Relaxed structures: Ge0.9375Sn0.0625/Si0.78125Ge0.21875 on Ge(001)

Each layer is strained to the substrate's lattice, and an alloy is one quasirandom cell.

A superlattice of the two layers (Ge55Si39Sn2), relaxed in r2SCAN:
96
Lattice="7.9903 0 0 0 7.9903 0 0 0 33.2899" pbc="T T T"
Ge 7.982 0.003 0.74
Ge 4.013 3.996 0.699
Ge 7.971 3.989 0.712
Ge 4.002 7.987 0.714
Ge 2.003 3.999 2.097
Ge 2.006 7.984 2.149
Ge 5.983 0.001 2.166
Ge 5.986 3.992 2.161
Ge 2.012 2.024 3.529
Ge 1.999 5.964 3.549
Ge 5.978 1.998 3.584
Ge 5.989 5.99 3.591
Ge 0.023 2.018 4.946
Ge 3.972 2.016 5.002
Ge 0.019 5.972 4.995
Ge 3.974 5.971 5.002
Ge 0.082 0.026 6.341
Ge 0.002 3.966 6.429
Ge 3.905 7.989 6.385
Ge 3.992 3.993 6.47
Ge 1.973 0.023 7.867
Sn 6.008 0.019 7.884
Ge 1.978 3.978 7.88
Ge 6.012 3.967 7.888
Ge 1.995 2.002 9.349
Ge 6.087 5.896 9.349
Ge 1.913 5.996 9.258
Ge 5.988 2.083 9.441
Ge 0.019 2.021 10.818
Ge 3.971 2.023 10.836
Ge 0.029 5.971 10.807
Sn 3.976 5.979 10.816
Ge 0.004 0.001 12.219
Ge 3.994 0.089 12.319
Ge 0.032 3.996 12.272
Ge 3.967 3.916 12.359
Ge 1.972 0.021 13.699
Ge 6.022 0.019 13.689
Ge 6.013 3.981 13.7
Ge 1.978 3.976 13.76
Ge 6.027 1.996 15.132
Ge 1.991 6.009 15.128
Ge 6.001 5.999 15.106
Ge 1.966 1.982 15.169
Ge 4.01 1.966 16.531
Ge 4.002 6.026 16.534
Ge 7.978 1.997 16.605
Ge 7.985 5.996 16.563
Si 4.008 0.003 17.932
Ge 4.003 3.993 17.929
Si 7.98 7.984 17.943
Si 7.985 4.003 17.952
Si 1.997 0.022 19.227
Si 1.978 3.976 19.266
Si 6.014 4.001 19.294
Si 5.996 7.986 19.271
Si 1.992 1.985 20.579
Si 6 1.992 20.595
Ge 1.998 6.008 20.596
Si 5.995 6 20.614
Si 0.006 1.99 21.919
Si 3.992 1.968 21.896
Si 4.016 6.022 21.943
Si 7.972 6.001 21.951
Si 0.024 3.989 23.241
Si 3.998 0.015 23.271
Si 7.989 0.008 23.261
Ge 3.971 3.981 23.252
Si 1.988 0.023 24.582
Si 6.003 0.028 24.589
Si 1.966 3.973 24.609
Ge 6.025 3.968 24.617
Si 1.962 1.989 25.93
Si 6.028 1.963 25.955
Ge 1.988 6.002 25.955
Ge 6.002 6.029 25.981
Si 0.002 1.985 27.299
Ge 3.993 1.966 27.268
Si 3.988 6.022 27.322
Si 0.006 6.002 27.35
Si 7.988 3.982 28.638
Si 0.005 0.01 28.653
Ge 3.998 4.009 28.66
Si 3.99 7.977 28.663
Si 1.994 0.026 29.974
Si 5.996 0.002 29.974
Si 1.966 3.967 29.983
Si 6.024 3.991 29.999
Si 1.992 1.994 31.321
Si 5.997 1.989 31.31
Ge 1.985 5.994 31.32
Si 6.004 5.999 31.306
Si 4.001 1.995 32.627
Si 7.983 1.987 32.64
Si 4.027 5.993 32.636
Si 7.957 6 32.665
